Relaxed point defects in Ba2SnO4 (I4/mmm)

Each is one defect in a periodic cell, named by the atoms that it adds and removes. Nearby atoms may have rearranged, and its site needn't be the most stable one. Unless it was free, the lattice is the bulk crystal's, which may come from another functional.

One Ba vacancy (Ba17O36Sn9, charge -2), relaxed in r2SCAN:
62
Lattice="-6.2385 -6.2385 -6.6565 -6.2385 6.2385 -6.6565 6.2385 -6.2385 -6.6565" pbc="T T T"
O -4.013 -8.461 -15.38
O -4.012 -4.016 -15.379
Ba -2.117 -6.239 -15.253
Ba -6.237 -2.119 -15.253
Ba -2.088 -2.089 -15.275
O -2.068 -8.328 -13.269
Sn 0 -8.321 -13.306
O -4.071 -6.239 -13.296
O 0 -6.24 -13.281
Sn -4.173 -4.174 -13.346
O -2.068 -4.15 -13.269
Sn 0 -4.159 -13.305
O -6.238 -4.07 -13.296
O -8.327 -2.069 -13.27
O -4.149 -2.069 -13.269
Sn -8.32 -0.002 -13.305
O -6.238 -0.002 -13.279
Sn -4.157 -0.001 -13.306
Ba -2.093 -6.24 -11.367
Ba -6.237 -2.095 -11.367
O -0.002 0 -11.362
O -4.179 -4.181 -11.264
Ba -2.021 -2.022 -11.329
O 0 -8.353 -11.232
O 0 -4.127 -11.231
O -8.352 -0.002 -11.231
O -4.124 0 -11.231
O -2.039 -6.241 -8.72
O 2.038 -6.241 -8.72
O -2.224 -2.224 -8.724
O -6.238 -2.04 -8.72
O -6.238 2.038 -8.72
O -2.225 2.223 -8.723
Ba -4.149 -4.151 -8.618
Ba 4.151 -4.152 -8.618
Ba -0.002 -4.125 -8.596
Ba -4.122 -0.001 -8.597
Ba -4.151 4.148 -8.618
O -4.151 -6.24 -6.714
O 4.151 -6.24 -6.715
O -6.238 -4.152 -6.715
Sn -2.065 -2.067 -6.69
Sn 2.066 -2.066 -6.69
Sn -2.065 2.063 -6.691
O -6.239 4.149 -6.713
O -2.088 -4.172 -6.613
O 2.089 -4.172 -6.616
O 0 -2.171 -6.643
O -4.17 -2.091 -6.611
O -2.169 -0.002 -6.641
O -4.171 2.088 -6.612
Ba -0.002 -0.001 -4.818
Ba -4.219 -4.221 -4.672
Ba 4.217 -4.218 -4.672
Ba 0.001 -4.145 -4.711
Ba -4.143 -0.003 -4.71
Ba -4.219 4.218 -4.674
O -2.056 -2.059 -4.608
O 2.056 -2.059 -4.608
O -2.061 2.059 -4.608
O 0.002 -0.003 -2.119
Sn 0 -0.002 -0.064

One Sn vacancy (Ba18O36Sn8, charge -4), relaxed in r2SCAN:
62
Lattice="-6.2385 -6.2385 -6.6565 -6.2385 6.2385 -6.6565 6.2385 -6.2385 -6.6565" pbc="T T T"
O -6.237 -6.237 -17.52
O -4.173 -4.173 -15.376
Ba -2.096 -6.239 -15.274
Ba -6.238 -2.097 -15.273
Ba -1.903 -1.902 -15.185
O -2.083 -8.287 -13.314
O -4.11 -6.239 -13.314
O -2.084 -4.191 -13.313
O -6.239 -4.111 -13.312
Sn -4.137 -4.137 -13.312
O -8.288 -2.084 -13.315
O -4.191 -2.085 -13.311
O -6.238 -0.001 -13.311
Sn -4.184 -0.001 -13.312
O -2.205 -0.001 -13.313
Ba -2.095 -6.239 -11.353
Ba -6.24 -2.096 -11.353
Ba -1.899 -1.901 -11.441
O 0 -8.242 -11.22
O -4.174 -4.174 -11.249
O 0 -4.234 -11.219
O -8.244 -0.002 -11.22
O -4.235 0 -11.219
O -2.001 -6.237 -8.75
O -6.236 -2.006 -8.75
O 2.003 -6.241 -8.749
O -2.065 -2.066 -8.719
O 2.065 -2.066 -8.721
O -6.24 2.005 -8.75
O -2.065 2.064 -8.72
Ba 0 -4.143 -8.617
Ba -4.143 -0.001 -8.617
Ba -4.337 -4.337 -8.529
Ba 4.337 -4.339 -8.528
Ba 0 -0.001 -8.464
Ba -4.339 4.338 -8.529
O -4.033 -6.239 -6.658
Sn -2.055 -6.239 -6.657
O -2.048 -4.155 -6.655
O 2.049 -4.155 -6.657
O -6.238 -4.033 -6.656
Sn -6.238 -2.055 -6.657
Sn -2.101 -2.102 -6.656
O 0.001 -2.129 -6.657
Sn 2.102 -2.102 -6.658
O -4.154 -2.048 -6.655
O -6.239 0 -6.658
O -2.128 0 -6.656
O -4.155 2.047 -6.658
Sn -6.239 2.054 -6.656
Sn -2.102 2.101 -6.657
O -6.238 4.032 -6.656
Ba -4.337 -4.34 -4.785
Ba 4.337 -4.338 -4.784
Ba 0 -0.001 -4.849
Ba -4.334 4.335 -4.785
Ba 0.001 -4.143 -4.696
Ba -4.143 0 -4.696
O -2.063 -2.064 -4.593
O 2.066 -2.066 -4.594
O -2.068 2.068 -4.593
O -0.001 0.001 -2.45

One interstitial O atom (Ba18O37Sn9, charge -2), loosely relaxed in r2SCAN:
64
Lattice="-6.2385 -6.2385 -6.6565 -6.2385 6.2385 -6.6565 6.2385 -6.2385 -6.6565" pbc="T T T"
O -6.22 -6.228 -17.907
O -4.147 -8.301 -15.38
O -4.082 -4.159 -15.389
Ba -10.389 -2.08 -15.268
Ba -6.246 -2.083 -15.269
Ba -2.08 -6.227 -15.241
Ba -2.08 -2.093 -15.24
O -6.265 -4.16 -13.471
O -2.079 -8.356 -13.352
O -0.036 -10.398 -13.278
O -4.156 -6.244 -13.325
Sn -4.183 -4.16 -13.327
O -4.156 -2.077 -13.325
O -10.401 0.002 -13.307
Sn -8.318 -0.026 -13.306
O -6.235 0.001 -13.306
O -2.079 -4.16 -13.25
O -8.318 -2.108 -13.159
Ba -6.239 -6.231 -11.362
Ba -6.241 -2.088 -11.362
O 0.019 -8.329 -11.25
Ba -2.079 -6.198 -11.289
O -4.534 -4.161 -11.334
O 0.377 -4.158 -11.334
Ba -2.08 -2.123 -11.29
O -4.178 0.011 -11.25
O -8.318 0.076 -11.242
O -2.079 -4.16 -9.985
O 2.091 -6.259 -8.724
Ba -4.121 -4.16 -8.684
Ba -0.039 -4.162 -8.684
O -6.252 -2.061 -8.724
O -6.312 2.078 -8.733
O -2.081 2.077 -8.745
O -2.079 -6.616 -8.642
Ba 4.16 -4.16 -8.602
O -2.076 -1.703 -8.641
Ba -4.152 -0.001 -8.612
Ba -0.004 0.004 -8.613
O -4.131 2.078 -6.815
Sn 2.082 -6.237 -6.659
O 4.159 -6.202 -6.696
O -2.08 -4.16 -6.723
Sn -6.241 -2.083 -6.659
O -4.162 -2.083 -6.651
O 0.004 -2.083 -6.65
Sn 2.083 -2.084 -6.658
O -6.241 -0.004 -6.668
Sn -6.214 2.078 -6.67
Sn -2.078 2.079 -6.659
O -6.24 4.162 -6.669
O 2.115 -4.16 -6.621
Sn -2.08 -2.056 -6.649
O -2.079 0.026 -6.503
Ba -4.149 -4.159 -4.732
Ba -0.011 -4.16 -4.734
Ba 4.159 -4.159 -4.715
Ba -4.159 0.004 -4.705
Ba -4.156 4.153 -4.706
O -2.079 -2.155 -4.585
O 2.059 -2.09 -4.593
O -2.081 2.078 -4.573
O -0.011 -0.021 -2.068
Sn -0.003 0.002 -0.002

One interstitial Ba atom (Ba19O36Sn9, charge +2), loosely relaxed in r2SCAN:
64
Lattice="-6.2385 -6.2385 -6.6565 -6.2385 6.2385 -6.6565 6.2385 -6.2385 -6.6565" pbc="T T T"
O -6.222 -6.192 -17.933
O -4.113 -8.304 -15.397
Ba -6.214 -6.202 -15.26
Ba -2.079 -6.22 -15.31
O -4.002 -4.159 -15.315
Ba -6.214 -2.118 -15.261
Ba -2.079 -2.1 -15.31
O -2.079 -8.399 -13.388
O -6.218 -4.16 -13.367
O -0.075 -10.399 -13.286
O -4.127 -6.249 -13.297
O -0.031 -6.248 -13.296
Sn -4.132 -4.161 -13.25
O -8.318 -2.06 -13.31
O -4.128 -2.073 -13.294
O -0.03 -2.073 -13.294
Sn -0.027 -4.161 -13.249
O -2.079 -4.159 -12.866
Ba -2.079 -6.746 -11.482
Ba -2.08 -1.57 -11.48
Ba -10.363 -2.062 -11.409
Ba -6.272 -2.06 -11.409
O -8.317 0.149 -11.357
O 0.014 -8.367 -11.278
O -4.175 0.046 -11.277
O -4.362 -4.162 -11.184
O 0.201 -4.16 -11.182
Ba -2.083 -4.155 -10.014
O -2.08 -6.433 -8.835
O -2.079 -1.882 -8.834
O 2.123 -6.255 -8.738
O -6.284 -2.067 -8.74
O -6.396 2.079 -8.657
O -2.079 2.078 -8.736
Ba 4.158 -4.161 -8.644
Ba -4.184 0.037 -8.605
Ba -4.182 4.119 -8.604
Ba -4.648 -4.159 -8.526
Ba 0.496 -4.157 -8.523
O -2.078 -4.16 -7.135
Sn -2.079 -6.212 -6.766
Sn -2.079 -2.106 -6.766
O -4.166 -6.216 -6.72
O 0.008 -6.216 -6.721
Sn 2.072 -6.248 -6.68
O 4.16 -6.161 -6.733
Sn -6.228 -2.073 -6.682
O -4.166 -2.103 -6.72
O 0.008 -2.104 -6.72
Sn 2.07 -2.074 -6.682
O -2.08 -0.02 -6.653
O -4.179 2.078 -6.709
Sn -2.079 2.079 -6.682
O 2.156 -4.161 -6.628
Ba -4.126 -0.021 -4.752
Ba -0.033 -0.022 -4.753
Ba -4.137 -4.159 -4.711
Ba -0.021 -4.159 -4.71
Ba 4.16 -4.166 -4.717
O -2.079 -2.229 -4.701
O 2.067 -2.128 -4.622
O -2.079 2.078 -4.629
O -0.042 -0.016 -2.082
Sn 0.009 -0.009 -0.024

One interstitial Sn atom (Ba18O36Sn10, charge +4), loosely relaxed in r2SCAN:
64
Lattice="-6.2385 -6.2385 -6.6565 -6.2385 6.2385 -6.6565 6.2385 -6.2385 -6.6565" pbc="T T T"
O -6.181 -6.168 -17.959
O -4.168 -8.277 -15.398
Ba -2.077 -10.397 -15.336
Ba -2.077 -6.272 -15.293
Ba -6.149 -6.19 -15.267
O -3.999 -4.162 -15.291
Ba -6.147 -2.129 -15.269
Ba -2.08 -2.05 -15.292
O -8.318 -2.01 -13.551
O -2.078 -8.445 -13.42
O -0.003 -10.398 -13.31
O -4.108 -6.237 -13.253
O -0.05 -6.238 -13.251
O -6.179 -4.16 -13.274
Sn -4.112 -4.16 -13.251
O -4.108 -2.082 -13.251
O -0.05 -2.082 -13.251
Sn -0.046 -4.16 -13.25
O -2.079 -4.161 -12.723
Ba -2.078 -10.395 -11.408
Ba -2.081 -6.879 -11.445
O -8.317 -4.159 -11.366
Ba -10.372 -2.063 -11.378
Ba -6.263 -2.059 -11.378
Ba -2.081 -1.444 -11.445
O 0.06 -8.39 -11.302
O -8.319 -0.084 -11.257
O -4.217 0.073 -11.302
O -4.043 -4.163 -11.079
O -0.118 -4.16 -11.078
Sn -2.081 -4.161 -10.462
O -2.079 -5.702 -9.11
O -2.08 -2.621 -9.112
O -2.078 2.077 -8.757
O 2.071 -6.283 -8.742
O -6.227 -2.038 -8.743
Ba -4.25 0.049 -8.612
O -6.398 2.079 -8.633
Ba -4.249 4.108 -8.612
Ba -4.404 -4.16 -8.463
Ba 0.245 -4.161 -8.462
O -2.08 -0.071 -6.894
O -4.115 -6.262 -6.752
O -0.043 -6.261 -6.752
O 4.16 -6.112 -6.764
O -4.114 -2.057 -6.753
O -0.043 -2.058 -6.752
Sn -6.21 -6.224 -6.708
Sn 2.052 -6.225 -6.707
O 2.084 -4.16 -6.654
Sn -6.21 -2.095 -6.708
Sn 2.053 -2.095 -6.706
Sn -2.08 2.079 -6.733
Sn -2.079 -6.206 -6.636
O -2.079 -4.16 -6.573
Sn -2.079 -2.114 -6.635
O -4.218 2.078 -6.617
Ba -4.155 -4.159 -4.671
Ba -0.005 -4.161 -4.669
Ba -4.134 -0.018 -4.723
Ba -0.024 -0.02 -4.723
O 2.019 -2.154 -4.644
O -2.079 -1.996 -4.6
O 0.01 -0.045 -2.087

One interstitial Sn atom (Ba18O36Sn10, charge +2), loosely relaxed in r2SCAN:
64
Lattice="-6.2385 -6.2385 -6.6565 -6.2385 6.2385 -6.6565 6.2385 -6.2385 -6.6565" pbc="T T T"
O -6.224 -6.134 -17.951
O -4.179 -8.281 -15.414
Ba -2.078 -6.26 -15.286
Ba -6.203 -6.213 -15.252
O -3.98 -4.163 -15.319
Ba -6.202 -2.107 -15.25
Ba -2.078 -2.06 -15.287
O -2.078 -8.429 -13.408
O -6.212 -4.16 -13.368
O -4.103 -6.251 -13.264
O -0.056 -6.251 -13.261
Sn -4.154 -4.16 -13.29
Sn -0.006 -4.159 -13.289
O -8.317 -2.089 -13.344
O -4.101 -2.068 -13.273
O -0.058 -2.067 -13.273
O -2.081 -4.162 -12.839
Ba -10.376 -2.068 -11.385
Ba -6.258 -2.068 -11.386
O 0.018 -8.426 -11.293
Ba -2.079 -6.922 -11.332
Ba -2.077 -1.408 -11.34
O -8.317 0.001 -11.287
O -4.172 0.104 -11.295
O -4.265 -4.152 -11.219
O 0.103 -4.149 -11.219
Sn -2.084 -4.161 -10.705
O -2.079 -6.34 -8.77
O 2.058 -6.274 -8.759
O -6.216 -2.044 -8.757
O -2.079 -1.989 -8.774
O -2.079 2.08 -8.763
Ba 4.158 -4.159 -8.671
O -6.418 2.075 -8.661
Ba -4.194 0.026 -8.595
Ba -4.194 4.13 -8.594
Ba -4.295 -4.16 -8.514
Ba 0.139 -4.159 -8.514
O 4.16 -6.129 -6.753
O -4.154 -6.253 -6.682
O -0.004 -6.253 -6.682
Sn -6.21 -6.223 -6.718
Sn -2.079 -6.247 -6.7
Sn 2.053 -6.223 -6.718
O -6.231 -4.159 -6.717
O -2.079 -4.161 -6.736
O 2.073 -4.16 -6.716
Sn -6.21 -2.095 -6.715
O -4.153 -2.067 -6.684
Sn -2.078 -2.075 -6.701
O -0.005 -2.067 -6.684
Sn 2.052 -2.096 -6.716
O -2.079 0.006 -6.693
O -4.186 2.078 -6.709
Sn -2.08 2.078 -6.7
Ba 4.159 -4.16 -4.763
Ba -4.128 -4.16 -4.706
Ba -0.03 -4.16 -4.706
Ba -4.136 -0.012 -4.728
Ba -0.022 -0.013 -4.729
O 2.062 -2.187 -4.637
O -2.079 -2.081 -4.631
O -2.078 2.076 -4.648
O 0.023 -0.033 -2.103

Ba in place of one Sn atom (Ba19O36Sn8, charge -2), loosely relaxed in r2SCAN:
63
Lattice="-6.2385 -6.2385 -6.6565 -6.2385 6.2385 -6.6565 6.2385 -6.2385 -6.6565" pbc="T T T"
O -4.125 -4.134 -15.386
Ba -2.084 -6.244 -15.281
Ba -10.398 -2.077 -15.258
Ba -6.235 -2.099 -15.282
Ba -2.069 -2.062 -15.258
O -2.092 -8.274 -13.313
O -4.124 -6.243 -13.31
O 0.006 -6.243 -13.296
Sn -4.145 -4.156 -13.314
O -2.091 -4.21 -13.315
O -6.235 -4.143 -13.31
O -8.27 -2.101 -13.312
O -4.203 -2.103 -13.313
Sn -8.213 -0.005 -13.316
O -6.234 -0.008 -13.305
Sn -4.254 -0.005 -13.316
Ba 0.011 -0.01 -13.289
Ba -2.07 -2.068 -11.367
Ba -2.085 -6.243 -11.348
Ba -6.233 -2.096 -11.346
O 0.009 -8.222 -11.217
O 0.006 -4.251 -11.219
O -8.356 -4.119 -11.244
O -4.124 -4.134 -11.242
O -8.22 -0.009 -11.217
O -4.259 -0.006 -11.218
O -0.102 0.051 -10.802
O -1.961 -6.246 -8.758
O 1.964 -6.247 -8.758
O -6.232 -1.961 -8.756
O -6.23 1.949 -8.759
O -2.105 -2.119 -8.728
O 2.105 -2.105 -8.733
O -2.117 2.116 -8.724
Ba -4.175 -4.172 -8.602
Ba 0.004 -4.153 -8.625
Ba 4.182 -4.184 -8.603
Ba -4.142 -0.007 -8.625
Ba 0.006 -0.007 -8.457
O -3.892 -6.244 -6.674
O 3.903 -6.246 -6.673
O -2.029 -4.148 -6.655
O 2.034 -4.146 -6.659
O -6.23 -3.904 -6.674
Sn -2.083 -2.095 -6.657
O 0.004 -2.112 -6.654
Sn 2.093 -2.094 -6.658
Sn -6.235 -1.985 -6.658
O -4.137 -2.036 -6.655
O -2.096 -0.005 -6.653
Sn -6.235 1.974 -6.661
O -4.139 2.028 -6.655
Sn -2.084 2.082 -6.656
O -6.23 3.892 -6.692
Ba 0.006 -0.006 -4.843
Ba -4.168 -4.165 -4.713
Ba 0.005 -4.156 -4.691
Ba 4.176 -4.181 -4.708
Ba -4.141 -0.004 -4.689
Ba -4.157 4.152 -4.714
O -2.109 -2.121 -4.585
O 2.104 -2.107 -4.584
O -0.066 0.067 -2.491

Sn in place of one Ba atom (Ba17O36Sn10, charge +2), loosely relaxed in r2SCAN:
63
Lattice="-6.2385 -6.2385 -6.6565 -6.2385 6.2385 -6.6565 6.2385 -6.2385 -6.6565" pbc="T T T"
O -3.958 -8.516 -15.386
O -3.956 -3.959 -15.385
Ba -2.08 -10.395 -15.285
Ba -2.061 -6.239 -15.267
Ba -6.239 -2.06 -15.269
Ba -2.08 -2.081 -15.284
Sn -6.238 -6.237 -14.74
O -4.371 -6.238 -13.698
O -6.238 -4.371 -13.701
Sn -4.118 -4.117 -13.37
Sn 0 -8.315 -13.269
Sn 0 -4.163 -13.27
Sn -8.315 0 -13.269
Sn -4.163 0.001 -13.269
O 0 -10.467 -13.155
O -2.072 -8.277 -13.226
O -2.072 -4.2 -13.225
O -8.277 -2.072 -13.226
O -4.2 -2.072 -13.226
O 0 -2.009 -13.161
O -10.466 -0.001 -13.158
O -2.011 0 -13.159
Ba -6.237 -6.236 -11.359
Ba -2.077 -6.241 -11.33
O -8.199 -4.277 -11.345
O -4.277 -4.275 -11.344
Ba -10.42 -2.056 -11.28
Ba -6.241 -2.076 -11.33
Ba -2.054 -2.053 -11.283
O 0.001 -8.28 -11.217
O 0 -4.192 -11.217
O -8.281 0.002 -11.217
O -4.194 0.001 -11.217
O 0.001 0 -10.028
O -2.174 -6.239 -8.666
O 2.175 -6.241 -8.667
O -2.281 -2.279 -8.73
O -6.237 -2.174 -8.666
O -6.24 2.174 -8.667
O -2.281 2.279 -8.729
Ba -4.161 -4.162 -8.627
Ba 0.002 -4.18 -8.61
Ba -4.178 0.004 -8.61
Ba -4.157 4.158 -8.63
O 0 -1.865 -7.045
O -1.867 0 -7.042
O 0 -6.239 -6.687
Sn -2.121 -2.12 -6.714
Sn 2.121 -2.12 -6.714
O -6.239 0 -6.686
Sn -2.121 2.121 -6.714
O -2.038 -4.166 -6.573
O 2.038 -4.166 -6.572
O -4.166 -2.039 -6.571
O -4.167 2.039 -6.57
Ba 0.001 -4.163 -4.676
O -1.96 -1.96 -4.688
O 1.959 -1.96 -4.689
Ba -4.162 0.001 -4.675
Ba -4.182 -4.183 -4.624
Ba 4.181 -4.18 -4.623
O -0.001 0 -2.154
Sn 0 0.001 -0.174
